Relaxed crystal structures

V3O4 (I41/amd), relaxed in HSE06:
{"group": "I4_1/amd", "origin": 2, "cell": {"a": 5.989, "c": 8.32}, "sites": [["V", "4a", 0, 0.75, 0.125], ["V", "8d", 0, 0, 0.5], ["O", "16h", 0, 0.0115, 0.254]]}

V5O8 (Cc), relaxed in r2SCAN+U:
{"group": "Cc", "cell": {"a": 5.993, "b": 9.997, "c": 9.234, "beta": 90.95}, "sites": [["V", "4a", 0, 0.0776, 0], ["V", "4a", 0.0124, 0.4168, 0.5031], ["V", "4a", 0.2609, 0.3441, 0.0091], ["V", "4a", 0.2649, 0.1724, 0.6844], ["V", "4a", 0.2667, 0.1644, 0.289], ["O", "4a", 0.0051, 0.4185, 0.8983], ["O", "4a", 0.0252, 0.0733, 0.4012], ["O", "4a", 0.0408, 0.2403, 0.1398], ["O", "4a", 0.2509, 0.1721, 0.8926], ["O", "4a", 0.2573, 0.3235, 0.4109], ["O", "4a", 0.2634, 0.0149, 0.1366], ["O", "4a", 0.2687, 0.4941, 0.6171], ["O", "4a", 0.4849, 0.2467, 0.1375]]}

V2O3 (Pna21), relaxed in r2SCAN+U:
{"group": "Pna2_1", "cell": {"a": 5.259, "b": 8.602, "c": 9.455}, "sites": [["V", "4a", 0.6732, 0.8401, 0.0025], ["V", "4a", 0.1686, 0.3381, 0.7786], ["V", "4a", 0.8059, 0.6435, 0.6965], ["V", "4a", 0.6625, 0.4764, 1], ["O", "4a", 0.3266, 0.8372, 0.8957], ["O", "4a", 0.025, 0.4858, 0.6288], ["O", "4a", 0.4699, 0.6716, 0.6363], ["O", "4a", 0.5136, 0.6732, 0.1254], ["O", "4a", 0.8192, 0.3396, 0.8661], ["O", "4a", 0.3196, 0.4885, 0.9034]]}

V3O4 (P2/c), relaxed in r2SCAN+U:
{"group": "P2/c", "cell": {"a": 5.183, "b": 5.92, "c": 5.187, "beta": 111.07}, "sites": [["V", "2e", 0, 0.6352, 0.25], ["V", "2f", 0.5, 0.3679, 0.25], ["V", "2f", 0.5, 0.8821, 0.25], ["O", "4g", 0.2828, 0.1283, -0.0035], ["O", "4g", 0.2677, 0.6149, 0.0136]]}

V3O4 (C2/c), relaxed in r2SCAN+U:
{"group": "C2/c", "cell": {"a": 13.405, "b": 8.368, "c": 5.995, "beta": 114.93}, "sites": [["V", "4c", 0.25, 0.25, 0], ["V", "4e", 0, 0.7318, 0.25], ["V", "8f", 0.1235, 0.0015, 0.1195], ["V", "8f", 0.1307, 0.3738, 0.3809], ["O", "4e", 0, 0.4986, 0.25], ["O", "4e", 0, 0.9758, 0.25], ["O", "8f", 0.1237, 0.2515, 0.1065], ["O", "8f", 0.1252, 0.2499, 0.6415], ["O", "8f", 0.2433, 0.0069, 0.9841]]}
